Relaxed structures from a DFT study of F at the asymmetric 52.2° grain boundary (3 -4 0)/(2 -11 10) (Σ75) in CsCl-type RuAl

They can include metastable forms and reference structures, such as a clean host or a free molecule. Learned potentials proposed many of the starting structures, and made any amorphous part.

A form of the boundary (Al153F8Ru153), relaxed in r2SCAN:
314
Lattice="8.9491 0 0.0003 -2.983 14.9152 -0.0006 -0.8321 -7.4354 31.8689" pbc="T T T"
Ru -1.492 7.458 0
Ru 4.472 7.451 0.003
Al -0.002 5.365 0.324
Al 2.98 5.364 0.325
Al 5.972 5.359 0.328
Ru 4.462 3.265 0.643
Ru 7.465 3.26 0.639
Ru 1.494 3.264 0.663
Al -0.005 1.197 0.96
Al 2.99 1.196 0.954
Al 5.961 1.2 0.954
Ru -1.489 14.038 1.183
Ru 1.489 14.039 1.186
Ru 4.473 14.046 1.188
Al 0 11.941 1.434
Al 2.999 11.945 1.445
Al 5.95 11.946 1.434
Ru 4.482 9.839 1.725
Ru -1.506 9.853 1.72
Ru 1.499 9.856 1.733
Al 2.981 7.747 2.077
Al 5.968 7.74 2.068
Al 0.008 7.755 2.058
Ru 1.468 5.633 2.383
Ru 4.473 5.647 2.376
Ru 7.487 5.65 2.396
Al 5.964 3.59 2.707
Al -0.032 3.566 2.774
Al 3 3.577 2.774
Ru 1.501 1.52 3.074
Ru 4.486 1.532 3.12
Ru 7.43 1.518 3.092
Al 5.958 -0.564 3.314
Al 0.002 -0.542 3.326
Al 2.985 -0.547 3.334
Ru -1.502 12.286 3.504
Ru 1.484 12.273 3.505
Ru 4.49 12.262 3.524
Al -0.049 10.151 3.715
Al 3.041 10.121 3.751
Al 5.948 10.136 3.77
Ru 1.477 8.05 4.145
Ru -1.468 8.025 4.16
Ru 4.489 8.013 4.167
Al 2.928 5.97 4.343
Al 6.027 5.995 4.362
Al 0.028 5.942 4.505
Ru 7.387 3.828 4.884
Ru 1.453 3.864 4.888
Ru 4.534 3.945 4.902
Al -0.019 1.765 5.223
Al 2.995 1.787 5.241
Ru 7.438 -0.272 5.436
Al 5.926 1.822 5.406
Ru 4.472 -0.271 5.504
Ru 1.507 -0.244 5.505
Al 2.99 12.547 5.529
Al -0.037 12.585 5.564
Al 6.001 12.581 5.589
Ru 1.465 10.437 5.674
Ru -1.507 10.447 5.82
Ru 4.488 10.45 5.877
Al 0.027 8.375 6.127
Al 5.977 8.405 6.097
Al 3.012 8.347 6.184
Ru 4.393 5.988 6.396
Ru 1.877 6.222 6.624
Al -0.051 3.891 6.904
Al 2.897 3.882 6.878
F 6.473 5.415 7.149
Al -0.06 -0.022 7.506
Al 5.983 -0.03 7.551
Ru 1.485 2.018 7.58
Ru 7.411 2.056 7.637
Al 2.796 10.62 7.615
Al 0.048 10.814 7.615
Al 3.03 -0.007 7.696
Ru 1.533 12.773 7.669
Ru 4.423 12.767 7.676
Ru 4.489 2.146 7.848
F 6.083 7.82 7.816
F -0.495 7.949 7.832
Al 6.036 10.791 7.829
Ru -1.473 12.83 7.828
F -0.155 5.418 7.859
Al 5.934 4.213 8.315
Ru 3.58 5.244 8.725
Al 1.188 5.865 9.022
Ru 2.619 8.003 8.957
Al 4.986 7.293 9.109
Al 0.184 8.532 9.39
Ru 4.171 10.148 9.466
Ru 1.459 10.673 9.667
Ru 6.053 -2.262 9.756
Ru 7.509 -0.084 9.767
Ru 3.55 -1.468 9.902
Al 0.071 2.068 9.902
Al -0.953 11.395 9.898
Ru 5.621 12.231 9.899
Al 1.133 -0.639 9.988
Ru 2.604 1.38 9.992
Al 5.035 0.66 10.087
Ru 6.579 2.716 10.196
Al 4.125 3.383 10.42
Ru 1.626 4.013 10.56
Al -0.897 4.78 10.779
Ru 5.593 5.493 10.768
Al 3.071 6.258 11.013
Ru 0.548 6.87 11.121
Al -1.934 7.563 11.243
Ru 4.551 8.353 11.276
Al 2.086 8.945 11.425
Ru -0.428 9.624 11.544
Al -2.871 10.36 11.595
Ru 3.577 11.125 11.706
Al 1.036 11.814 11.879
Ru 1.545 -2.37 11.963
Al 8.022 -1.604 12.035
Ru 5.545 -1.042 11.995
Ru 0.562 0.459 12.14
Al 3.05 -0.269 12.152
Al 7.023 1.067 12.228
Ru 4.58 1.75 12.369
Al 2.117 2.435 12.503
Ru -0.403 3.09 12.551
Al 6.074 3.813 12.679
Ru 3.589 4.511 12.795
Al 1.1 5.152 12.929
Ru -1.39 5.88 13.057
Al 5.076 6.575 13.142
Ru 2.577 7.286 13.281
Al 0.081 7.979 13.425
Ru -2.42 8.689 13.474
Al 4.064 9.364 13.617
Ru 1.603 10.104 13.669
Al -0.915 10.79 13.793
Ru 5.527 11.508 13.837
Al 6.033 -2.676 13.994
Ru 3.553 -1.985 14.063
Al 1.046 -1.264 14.164
Ru 7.518 -0.574 14.237
Al 5.037 0.1 14.325
Ru 2.558 0.789 14.42
Al 0.079 1.478 14.516
Ru 6.55 2.161 14.602
Al 4.062 2.851 14.695
Ru 1.578 3.535 14.829
Al -0.903 4.212 14.92
Ru 5.558 4.906 15.031
Al 3.078 5.595 15.123
Ru 0.594 6.282 15.257
Al -1.892 6.986 15.34
Ru 4.569 7.67 15.453
Al 2.084 8.385 15.547
Ru -0.409 9.085 15.648
Al -2.9 9.794 15.75
Al 4.059 -3.718 15.934
Ru 3.568 10.494 15.851
Ru 1.567 -3.016 16.018
Al 8.036 -2.315 16.119
Ru 5.545 -1.607 16.221
Al 3.051 -0.906 16.322
Ru 0.566 -0.191 16.416
Al 7.027 0.493 16.529
Ru 4.541 1.197 16.611
Al 2.057 1.883 16.746
Ru -0.423 2.573 16.838
Al 6.038 3.267 16.949
Ru 3.557 3.944 17.04
Al 1.073 4.628 17.174
Ru -1.415 5.317 17.267
Al 5.056 6 17.353
Ru 2.577 6.69 17.449
Al 0.098 7.379 17.544
Ru -2.383 8.053 17.632
Al 4.09 8.743 17.705
Ru 1.582 9.464 17.805
Al -0.897 10.155 17.875
Ru -0.392 -4.029 18.032
Al 6.05 -3.312 18.076
Ru 3.532 -2.625 18.2
Al 1.071 -1.886 18.251
Ru 7.555 -1.21 18.395
Al 5.054 -0.501 18.444
Ru 2.558 0.193 18.588
Al 0.059 0.904 18.727
Ru 6.525 1.598 18.811
Al 4.035 2.327 18.94
Ru 1.547 2.968 19.073
Al -0.939 3.666 19.19
Ru 5.538 4.389 19.318
Al 3.018 5.043 19.366
Ru 0.555 5.728 19.5
Al -1.888 6.412 19.641
Ru 4.573 7.02 19.729
Al 2.085 7.747 19.717
Al -2.886 9.083 19.834
Ru -0.41 8.52 19.874
Ru 3.59 9.849 19.906
Al 4.099 -4.335 19.99
Ru 1.558 -3.646 20.163
Al 8.007 -2.881 20.274
Ru 5.563 -2.146 20.325
Al 3.049 -1.466 20.444
Ru 0.584 -0.875 20.592
Al 7.069 -0.084 20.626
Ru 4.587 0.608 20.748
Al 2.065 1.221 20.856
Ru -0.457 1.986 21.1
Al 6.032 2.699 21.09
Ru 3.509 3.466 21.308
Al 1.011 4.095 21.448
Ru -1.444 4.763 21.673
Al 0.1 6.819 21.782
Ru 2.531 6.099 21.877
Al 4.002 8.118 21.88
Ru -0.486 -4.752 21.969
Al 6.088 -3.917 21.971
Al 5.064 5.411 21.966
Ru 1.585 8.946 21.966
Ru -2.374 7.563 22.102
Ru -0.918 9.741 22.112
Ru 3.676 -3.194 22.201
Ru 0.965 -2.669 22.403
Al 4.952 -1.054 22.479
Al 0.149 0.186 22.76
Al 3.947 1.614 22.846
Ru 2.516 -0.524 22.911
Ru 1.556 2.235 23.144
Al -0.799 3.266 23.554
Ru 6.608 -5.351 24.04
Al -0.9 -3.312 24.04
F 5.631 -0.47 24.037
F 5.29 2.061 24.01
Ru 0.646 5.333 24.021
F -0.948 -0.341 24.053
Ru 0.712 -5.288 24.192
Ru 3.602 -5.295 24.199
Ru -2.276 5.423 24.232
Al 2.105 7.486 24.173
Al 5.087 -3.335 24.253
Al 2.339 -3.141 24.254
Ru 3.65 5.46 24.289
Al -0.848 7.508 24.318
Al 5.196 7.501 24.362
F -1.338 2.064 24.72
Al 2.238 3.597 24.991
Al 5.186 3.588 24.965
Ru 3.258 1.257 25.245
Ru 0.742 1.491 25.472
Al 2.123 -0.869 25.685
Al 5.108 -0.896 25.742
Al -0.842 -0.926 25.772
Ru 0.647 -2.972 25.992
Ru 6.642 -2.968 26.049
Ru 3.67 -2.958 26.195
Al -0.866 -5.102 26.28
Al 2.145 -5.068 26.34
Al 5.172 -5.106 26.305
Ru 0.663 7.75 26.365
Ru 3.629 7.723 26.364
Ru -2.303 7.751 26.432
Al -0.791 5.656 26.463
Al 2.14 5.692 26.627
Al 5.155 5.714 26.645
Ru 0.601 3.534 26.967
Ru 3.682 3.614 26.981
Ru -2.252 3.651 26.984
Al 5.107 1.537 27.364
Al -0.892 1.483 27.506
Al 2.207 1.509 27.525
Ru 3.658 -0.571 27.724
Ru 0.646 -0.534 27.702
Ru 6.603 -0.546 27.709
Al -0.813 -2.658 28.099
Al 2.094 -2.642 28.118
Al 5.184 -2.672 28.154
Ru 0.646 -4.783 28.345
Ru 3.651 -4.794 28.364
Ru 6.637 -4.807 28.365
Al 2.15 8.025 28.535
Al 5.133 8.021 28.543
Al -0.823 8.043 28.555
Ru 0.649 5.947 28.749
Ru -2.295 5.961 28.777
Ru 3.634 5.959 28.794
Al 2.135 3.902 29.095
Al 5.167 3.913 29.094
Al -0.829 3.889 29.162
Ru -2.352 1.828 29.473
Ru 0.662 1.831 29.492
Ru 3.667 1.846 29.486
Al -0.833 -0.261 29.801
Al 2.154 -0.268 29.792
Al 5.127 -0.276 29.811
Ru 0.653 -2.36 30.144
Ru 3.636 -2.377 30.135
Ru 6.642 -2.374 30.149
Al -0.815 -4.468 30.435
Al 2.136 -4.466 30.424
Al 5.135 -4.462 30.435
Ru 0.662 -6.567 30.681
Ru 3.646 -6.56 30.683
Ru 6.624 -6.559 30.685
Al -0.826 6.279 30.915
Al 2.145 6.282 30.914
Al 5.14 6.282 30.909
Ru -2.33 4.218 31.23
Ru 0.673 4.213 31.226
Ru 3.641 4.215 31.205
Al -0.837 2.119 31.54
Al 2.155 2.115 31.543
Al 5.137 2.114 31.544
Ru 0.664 0.027 31.865

A form of the boundary (Al153F8Ru153), relaxed in r2SCAN:
314
Lattice="8.9491 0 0.001 -2.983 14.9152 0.0119 -1.0354 -7.7806 31.8904" pbc="T T T"
Ru 4.473 7.454 0.004
Al -0.006 5.369 0.349
Al 2.978 5.368 0.342
Al 5.972 5.368 0.358
Ru 4.46 3.27 0.638
Ru 7.464 3.266 0.632
Ru 1.495 3.268 0.662
Al 2.99 1.198 0.95
Al 5.96 1.203 0.944
Al -0.002 1.201 0.951
Ru -1.491 14.042 1.185
Ru 1.495 14.041 1.191
Ru 4.472 14.054 1.193
Al 0.009 11.949 1.438
Al 2.989 11.946 1.443
Al 5.954 11.948 1.428
Ru -1.484 9.848 1.698
Ru 1.487 9.844 1.71
Ru 4.478 9.842 1.708
Al 0.007 7.747 2.079
Al 5.965 7.746 2.082
Al 2.98 7.751 2.087
Ru 1.477 5.646 2.404
Ru 4.472 5.661 2.393
Ru 7.47 5.66 2.433
Al 5.963 3.587 2.681
Al -0.031 3.576 2.754
Al 3.003 3.577 2.769
Ru 1.498 1.517 3.068
Ru 4.488 1.517 3.103
Ru 7.434 1.519 3.085
Al 2.985 -0.553 3.332
Al 5.953 -0.556 3.323
Al 0.009 -0.543 3.323
Ru -1.493 12.28 3.499
Ru 1.482 12.263 3.526
Ru 4.487 12.266 3.51
Al -0.02 10.14 3.729
Al 2.976 10.137 3.71
Al 5.999 10.135 3.694
Ru -1.483 8.016 4.186
Ru 1.489 8.054 4.173
Ru 4.471 8.079 4.179
Al 2.968 5.958 4.381
Al 5.967 6.006 4.439
Al 0.022 5.947 4.52
Ru 4.579 3.91 4.846
Ru 7.377 3.809 4.866
Ru 1.441 3.862 4.86
Al -0.001 1.769 5.232
Al 2.998 1.781 5.216
Ru 7.454 -0.26 5.445
Al 5.914 1.797 5.391
Ru 1.508 -0.252 5.509
Ru 4.449 -0.3 5.527
Al 3 12.577 5.524
Al -0.055 12.547 5.567
Al -2.942 12.588 5.556
Ru 4.503 10.463 5.731
Ru -1.53 10.413 5.799
Ru 1.527 10.451 5.771
Al 0.039 8.367 6.143
Al 5.942 8.347 6.174
Al 2.996 8.383 6.304
Ru 4.341 6.116 6.492
Ru 1.832 6.211 6.612
Al 2.988 3.915 6.746
Al -0.069 3.894 6.87
F 6.371 5.485 7.293
Al 5.936 0.008 7.544
Al 0.012 0.07 7.55
Ru 1.526 2.106 7.582
Ru 7.384 2.06 7.627
Al 0.003 10.744 7.624
Ru 4.436 12.914 7.644
Al 2.972 -0.032 7.704
Ru 3.122 10.652 7.745
Al 5.92 10.794 7.728
Ru 1.538 12.68 7.681
F -0.222 5.396 7.838
F -0.553 7.891 7.818
Ru -1.516 12.785 7.811
Ru 4.442 2.096 7.871
F 6.015 7.99 8.011
Al 5.857 4.167 8.345
Ru 3.441 5.044 8.777
Ru 2.558 7.907 8.933
Al 1.104 5.781 9.019
Al 4.914 7.079 9.127
Al 0.103 8.429 9.401
Ru 1.359 10.563 9.65
Ru 5.954 -2.294 9.703
Ru 7.424 -0.193 9.784
Al 4.052 9.775 9.751
Ru 5.429 11.922 9.821
Ru 3.422 -1.595 9.884
Al 0.006 1.966 9.88
Al -1.085 11.231 9.885
Al 0.961 -0.906 10.031
Ru 2.477 1.18 10.016
Al 4.923 0.524 10.084
Ru 6.498 2.578 10.191
Al 4.023 3.195 10.428
Ru 1.536 3.896 10.554
Al -0.978 4.65 10.785
Ru 5.506 5.319 10.791
Al 2.983 6.103 11.036
Ru 0.481 6.748 11.13
Al -1.995 7.39 11.257
Ru 4.503 8.102 11.38
Al 2.015 8.822 11.458
Ru -0.521 9.483 11.565
Al -2.985 10.205 11.674
Ru 3.441 11.012 11.748
Al 0.932 11.675 11.875
Ru 1.43 -2.547 11.967
Al 7.917 -1.797 12
Ru 5.439 -1.162 11.993
Ru 0.449 0.296 12.142
Al 2.936 -0.44 12.161
Al 6.92 0.924 12.246
Ru 4.47 1.597 12.379
Al 2.005 2.279 12.485
Ru -0.497 2.939 12.549
Al 5.98 3.654 12.694
Ru 3.484 4.346 12.812
Al 1.005 5.005 12.939
Ru -1.476 5.722 13.078
Al 4.994 6.385 13.188
Ru 2.481 7.133 13.314
Al -0.006 7.825 13.443
Ru -2.503 8.52 13.508
Al 3.968 9.236 13.63
Ru 1.491 9.943 13.699
Al -1.015 10.633 13.808
Ru 5.439 11.362 13.884
Al 5.93 -2.839 13.98
Ru 3.45 -2.144 14.071
Al 0.949 -1.418 14.166
Ru 7.418 -0.743 14.226
Al 4.935 -0.056 14.33
Ru 2.453 0.635 14.423
Al -0.027 1.318 14.521
Ru 6.444 2.005 14.611
Al 3.959 2.693 14.712
Ru 1.477 3.375 14.835
Al -1 4.053 14.928
Ru 5.461 4.74 15.058
Al 2.98 5.434 15.144
Ru 0.494 6.126 15.276
Al -1.992 6.823 15.374
Ru 4.468 7.516 15.473
Al 1.987 8.225 15.573
Ru -0.508 8.925 15.679
Al -2.998 9.623 15.763
Al 3.959 -3.877 15.948
Ru 3.465 10.341 15.863
Ru 1.47 -3.18 16.034
Al 7.933 -2.462 16.134
Ru 5.443 -1.764 16.218
Al 2.948 -1.064 16.324
Ru 0.466 -0.355 16.424
Al 6.927 0.338 16.522
Ru 4.441 1.035 16.621
Al 1.954 1.727 16.753
Ru -0.526 2.421 16.839
Al 5.935 3.108 16.968
Ru 3.457 3.786 17.062
Al 0.976 4.468 17.185
Ru -1.51 5.156 17.285
Al 4.961 5.843 17.376
Ru 2.482 6.525 17.474
Al 0 7.217 17.567
Ru -2.484 7.903 17.671
Al 3.985 8.579 17.731
Ru 1.484 9.305 17.826
Al -0.995 9.999 17.917
Ru -0.505 -4.201 18.013
Al 5.949 -3.472 18.089
Ru 3.443 -2.782 18.198
Al 0.966 -2.075 18.267
Ru 7.437 -1.359 18.389
Al 4.941 -0.664 18.454
Ru 2.454 0.028 18.583
Al -0.059 0.775 18.709
Ru 6.41 1.439 18.819
Al 3.929 2.156 18.958
Ru 1.45 2.815 19.085
Al -1.045 3.507 19.203
Ru 5.432 4.222 19.348
Al 2.929 4.882 19.412
Ru 0.465 5.564 19.518
Al -1.985 6.236 19.651
Al 1.999 7.601 19.736
Ru 4.485 6.865 19.755
Ru -0.505 8.322 19.904
Al -2.982 8.958 19.897
Ru 3.504 9.708 19.93
Al 4.003 -4.514 20.022
Ru 1.493 -3.851 20.149
Al -1.03 -3.044 20.222
Ru 5.455 -2.322 20.332
Al 2.92 -1.661 20.439
Ru 0.432 -0.942 20.517
Al 6.93 -0.229 20.64
Ru 4.453 0.413 20.767
Al 1.951 1.058 20.86
Ru -0.572 1.842 21.106
Al 5.912 2.51 21.112
Ru 3.398 3.265 21.343
Al 0.912 3.966 21.468
Ru -1.563 4.583 21.706
Al 0.011 6.637 21.813
Ru 2.457 5.981 21.881
Al 3.973 8.067 21.866
Al 6.02 -4.07 22.012
Al 4.929 5.195 22.017
Ru 1.512 8.756 22.013
Ru -0.495 -4.761 22.075
Al 0.883 -2.614 22.146
Ru -2.49 7.354 22.113
Ru 3.575 -3.403 22.247
Ru -1.02 9.454 22.194
Al 4.831 -1.268 22.496
Al 0.02 0.081 22.769
Al 3.83 1.38 22.878
Ru 2.377 -0.746 22.964
Ru 1.493 2.117 23.12
Al -0.922 2.993 23.552
F -1.081 -0.829 23.886
Ru 0.492 5.065 24.026
Ru 6.45 -5.624 24.086
F 5.487 -0.73 24.079
F 5.157 1.765 24.059
Ru 3.397 -5.519 24.216
Al -0.985 -3.634 24.169
Ru 1.813 -3.491 24.152
Al 1.962 7.193 24.193
Ru 0.499 -5.753 24.253
Al 4.932 -3.583 24.273
Ru -2.45 5.101 24.269
Ru 3.408 5.055 24.315
Al 4.922 7.091 24.347
Al -1.001 7.152 24.353
F -1.436 1.676 24.604
Al 5.003 3.267 25.027
Al 1.947 3.246 25.151
Ru 3.102 0.949 25.285
Ru 0.593 1.044 25.405
Al 1.939 -1.223 25.593
Al -1.008 -1.186 25.723
Al 4.896 -1.206 25.754
Ru 3.408 -3.29 26.126
Ru 6.464 -3.252 26.098
Ru 0.431 -3.302 26.166
Al 4.99 -5.386 26.33
Al 7.877 -5.427 26.341
Al 1.935 -5.416 26.373
Ru 3.427 7.413 26.388
Ru 0.485 7.461 26.37
Al -0.979 5.364 26.506
Ru -2.52 7.421 26.452
Al 1.937 5.38 26.681
Al 4.936 5.392 26.665
Ru 3.493 3.299 27.036
Ru -2.442 3.352 27.031
Ru 0.355 3.251 27.051
Al 4.912 1.214 27.377
Al -1.033 1.155 27.457
Al 1.967 1.203 27.516
Ru 0.463 -0.918 27.718
Ru 3.445 -0.893 27.724
Ru 6.418 -0.855 27.711
Al -1.064 -2.974 28.203
Al 1.958 -2.976 28.187
Al 4.955 -2.979 28.168
Ru 0.447 -5.105 28.387
Ru 3.452 -5.102 28.371
Ru 6.427 -5.119 28.398
Al -1.019 7.717 28.574
Al 1.949 7.714 28.565
Al 4.925 7.704 28.574
Ru -2.5 5.642 28.812
Ru 0.446 5.644 28.794
Ru 3.436 5.644 28.829
Al 1.931 3.584 29.128
Al 4.966 3.585 29.143
Al -1.029 3.574 29.216
Ru -2.535 1.501 29.464
Ru 0.462 1.5 29.504
Ru 3.458 1.515 29.493
Al -1.03 -0.585 29.815
Al 1.954 -0.59 29.81
Al 4.928 -0.586 29.818
Ru 0.457 -2.681 30.189
Ru 3.447 -2.683 30.187
Ru 6.418 -2.687 30.199
Al -1.02 -4.788 30.469
Al 1.945 -4.785 30.454
Al 4.926 -4.788 30.459
Ru 0.463 -6.893 30.704
Ru 3.44 -6.88 30.706
Ru 6.425 -6.881 30.712
Al 1.944 5.963 30.947
Al 4.937 5.959 30.946
Al -1.026 5.958 30.953
Ru 3.44 3.893 31.235
Ru -2.529 3.895 31.265
Ru 0.474 3.891 31.259
Al -1.038 1.793 31.539
Al 4.94 1.792 31.548
Al 1.956 1.793 31.555
Ru -2.527 -0.323 31.89
Ru 0.461 -0.293 31.893
